Relaxed structures: F-43m CuBr(110) on F-43m SiGe(110)

1 cell of CuBr(110) on 1 of SiGe(110), with [1-10] along [1-10]; the film is strained by −1.7% and −1.7% in the plane and +1.9% along its normal. The learned potential PET-MAD placed the film on the substrate, for up to three pairs of terminations. DFT then relaxed up to 6 Å on each side of the interface, with the rest of the substrate held and the rest of the film rigid, and the same atoms of each slab alone.

The interface (12 Br, 12 Cu, 12 Ge, 2 H and 12 Si atoms), relaxed in r2SCAN+rVV10:
50
Lattice="3.9106 0 0 0 5.5305 0 0 0 60.48" pbc="T T F"
H 0.014 0.519 6.632
H 1.962 3.64 6.602
Si 0.007 1.399 7.839
Ge 1.963 2.748 7.854
Ge 0.007 0.002 9.774
Si 1.961 4.153 9.773
Si 0.003 1.384 11.727
Ge 1.959 2.767 11.729
Ge 0 0 13.682
Si 1.955 4.148 13.682
Si 0 1.383 15.638
Ge 1.955 2.765 15.638
Ge 0 0 17.593
Si 1.955 4.148 17.593
Si 0 1.383 19.548
Ge 1.955 2.765 19.548
Ge 0 0 21.504
Si 1.955 4.148 21.504
Si 0 1.383 23.459
Ge 1.955 2.765 23.459
Si 1.953 4.14 25.42
Ge 3.908 5.524 25.418
Si 3.907 1.403 27.376
Ge 1.951 2.779 27.385
Ge 3.904 5.295 29.117
Si 1.949 3.973 29.483
Cu 1.946 2.647 31.239
Br 3.898 1.024 31.463
Cu 3.871 5.078 33.358
Br 1.917 3.633 33.518
Br 3.861 0.83 35.465
Cu 1.906 2.263 35.515
Br 1.892 3.624 37.514
Cu 3.849 5.058 37.513
Br 3.847 0.859 39.541
Cu 1.893 2.293 39.54
Br 1.892 3.624 41.568
Cu 3.849 5.058 41.567
Br 3.847 0.859 43.595
Cu 1.893 2.293 43.594
Br 1.892 3.624 45.622
Cu 3.849 5.058 45.621
Br 3.847 0.859 47.649
Cu 1.893 2.293 47.649
Br 1.894 3.817 49.508
Cu 3.852 5.183 49.957
Br 3.846 1.32 51.633
Cu 1.889 2.964 51.753
Cu 3.857 4.599 52.555
Br 1.9 4.022 53.856

The strained slab of F-43m CuBr(110) alone (12 Br and 12 Cu atoms), relaxed in r2SCAN+rVV10:
24
Lattice="3.9106 0 0 0 5.5305 0 0 0 35.84" pbc="T T F"
Br 3.832 1.275 6.644
Cu 1.878 1.856 7.945
Cu 3.817 0.226 8.751
Br 1.87 4.107 8.87
Cu 1.877 2.433 10.537
Br 3.83 1.074 10.996
Br 1.871 3.644 12.855
Cu 3.828 5.078 12.854
Br 3.826 0.879 14.882
Cu 1.872 2.313 14.881
Br 1.871 3.644 16.909
Cu 3.828 5.078 16.908
Br 3.826 0.879 18.936
Cu 1.872 2.313 18.935
Br 1.871 3.644 20.963
Cu 3.828 5.078 20.962
Br 3.826 0.879 22.99
Cu 1.872 2.313 22.99
Br 1.873 3.837 24.849
Cu 3.831 5.203 25.298
Br 3.825 1.34 26.974
Cu 1.868 2.984 27.094
Cu 3.836 4.619 27.895
Br 1.879 4.043 29.197
